Relaxed surfaces of Ti3Se4 (P63/m)

Miller indices refer to the conventional cell with roughly a = 9.9 Å, c = 3.6 Å. A slab's termination, or an adsorbate's site, needn't be the most stable one. Unless it was free, the lattice is the bulk crystal's, which may come from another functional.

A (30-31) slab with H added as an adsorbate (1 H, 32 Se and 24 Ti atoms, net moment 1.4 μB), relaxed in r2SCAN with the first 28 atoms held:
57
Lattice="9.8585 0 0 4.9286 13.8138 0 0 0 24.5417" pbc="T T F"
Se 6.388 12.574 6.118
Se 7.894 0.304 6.791
Se 4.977 9.498 6.936
Ti 13.812 11.888 7.247
Se 3.325 4.815 7.285
Ti 2.918 0.141 7.545
Ti 4.368 7.067 7.584
Se 6.724 6.423 7.817
Se 4.954 1.703 7.96
Ti 5.544 4.247 8.225
Se 11.829 10.789 8.224
Ti 6.66 11.155 8.157
Se 1.186 1.705 8.269
Ti 11.093 13.184 8.399
Se 7.855 3.304 9.144
Se 8.722 12.258 9.141
Ti 8.658 0.88 9.174
Ti 3.085 3.018 9.354
Ti 4.127 9.824 9.471
Se 4.89 12.352 9.46
Se 3.164 7.508 9.695
Ti 1.943 0.028 10.112
Ti 5.694 6.999 10.089
Se 6.592 9.413 10.148
Ti 6.011 2.165 10.482
Se 4.859 4.556 10.58
Se 11.18 4.468 10.66
Se 11.795 13.617 10.728
Se 3.614 1.499 11.384
Se 7.911 6.173 11.446
Se 9.933 1.421 11.452
Ti 8.752 3.795 11.542
Ti 2.974 5.961 11.879
Se 13.152 10.402 11.881
Ti 14.04 12.819 11.965
Se 6.707 12.262 12.346
Se 4.955 7.441 12.601
Ti 5.751 9.939 12.591
Ti 1.86 2.956 12.675
Se 11.014 7.573 12.743
Se 6.897 2.661 12.902
Ti 6.088 5.091 12.93
Ti 9.215 1.663 13.797
Se 3.608 4.394 13.834
Ti 8.72 6.621 13.849
Ti 3.176 8.689 13.855
Se 7.865 8.994 13.906
Se 9.804 4.18 14.037
Se 12.968 13.333 14.241
Ti 5.485 12.717 14.443
Ti 11.619 6.019 14.569
Se 1.583 1.156 14.746
Ti 5.849 7.91 14.839
Se 4.865 10.311 15.106
Se 6.839 5.673 15.304
H 9.999 6.693 15.252
Se 3.343 7.329 15.937

A (30-31) slab with N added as an adsorbate (1 N, 32 Se and 24 Ti atoms, net moment 1.6 μB), relaxed in r2SCAN with the first 28 atoms held:
57
Lattice="9.8585 0 0 4.9286 13.8138 0 0 0 24.5417" pbc="T T F"
Se 6.388 12.574 6.118
Se 7.894 0.304 6.791
Se 4.977 9.498 6.936
Ti 13.812 11.888 7.247
Se 3.325 4.815 7.285
Ti 2.918 0.141 7.545
Ti 4.368 7.067 7.584
Se 6.724 6.423 7.817
Se 4.954 1.703 7.96
Ti 5.544 4.247 8.225
Se 11.829 10.789 8.224
Ti 6.66 11.155 8.157
Se 1.186 1.705 8.269
Ti 11.093 13.184 8.399
Se 7.855 3.304 9.144
Se 8.722 12.258 9.141
Ti 8.658 0.88 9.174
Ti 3.085 3.018 9.354
Ti 4.127 9.824 9.471
Se 4.89 12.352 9.46
Se 3.164 7.508 9.695
Ti 1.943 0.028 10.112
Ti 5.694 6.999 10.089
Se 6.592 9.413 10.148
Ti 6.011 2.165 10.482
Se 4.859 4.556 10.58
Se 11.18 4.468 10.66
Se 11.795 13.617 10.728
Se 9.93 1.417 11.447
Se 3.621 1.493 11.379
Ti 8.74 3.794 11.539
Se 7.852 6.137 11.559
Ti 3.021 5.94 11.829
Se 13.149 10.391 11.897
Ti 14.042 12.815 11.965
Se 6.716 12.262 12.33
Se 4.968 7.439 12.635
Ti 5.742 9.958 12.6
Ti 1.871 2.943 12.656
Se 11.09 7.517 12.807
Se 6.884 2.646 12.901
Ti 6.019 5.044 12.96
Ti 9.214 1.673 13.791
Se 3.557 4.417 13.862
Ti 3.257 8.729 13.914
Se 9.81 4.173 13.98
Se 7.819 9.05 14.024
Ti 8.82 6.741 14.195
Se 12.975 13.343 14.246
Ti 5.497 12.746 14.428
Se 1.593 1.177 14.729
Ti 11.551 6.143 14.831
Ti 5.751 7.953 14.936
Se 4.849 10.382 15.114
Se 6.777 5.649 15.277
N 9.979 6.702 15.529
Se 3.468 7.395 16.022

A (30-31) slab (32 Se and 24 Ti atoms, net moment 0.9 μB), relaxed in r2SCAN with the first 28 atoms held:
56
Lattice="9.8585 0 0 4.9286 13.8138 0 0 0 24.5417" pbc="T T F"
Se 6.388 12.574 6.118
Se 7.894 0.304 6.791
Se 4.977 9.498 6.936
Ti 13.812 11.888 7.247
Se 3.325 4.815 7.285
Ti 2.918 0.141 7.545
Ti 4.368 7.067 7.584
Se 6.724 6.423 7.817
Se 4.954 1.703 7.96
Ti 5.544 4.247 8.225
Se 11.829 10.789 8.224
Ti 6.66 11.155 8.157
Se 1.186 1.705 8.269
Ti 11.093 13.184 8.399
Se 7.855 3.304 9.144
Se 8.722 12.258 9.141
Ti 8.658 0.88 9.174
Ti 3.085 3.018 9.354
Ti 4.127 9.824 9.471
Se 4.89 12.352 9.46
Se 3.164 7.508 9.695
Ti 1.943 0.028 10.112
Ti 5.694 6.999 10.089
Se 6.592 9.413 10.148
Ti 6.011 2.165 10.482
Se 4.859 4.556 10.58
Se 11.18 4.468 10.66
Se 11.795 13.617 10.728
Se 7.922 6.162 11.311
Se 3.609 1.499 11.38
Se 9.929 1.41 11.461
Ti 8.777 3.8 11.559
Ti 2.986 5.942 11.932
Se 13.127 10.368 11.895
Ti 14.024 12.78 11.954
Se 6.694 12.272 12.348
Se 4.968 7.428 12.581
Ti 5.733 9.955 12.57
Ti 1.846 2.95 12.686
Se 6.933 2.66 12.898
Ti 6.128 5.084 12.865
Se 10.993 7.528 12.899
Ti 8.626 6.597 13.636
Ti 9.245 1.717 13.816
Se 3.744 4.261 13.773
Se 7.887 8.991 13.821
Ti 3.2 8.624 13.885
Se 9.833 4.265 14.08
Se 12.991 13.357 14.225
Ti 11.867 5.825 14.496
Ti 5.489 12.713 14.46
Se 1.606 1.151 14.755
Ti 5.903 7.889 14.795
Se 4.883 10.283 15.106
Se 6.895 5.659 15.244
Se 3.463 7.204 15.93
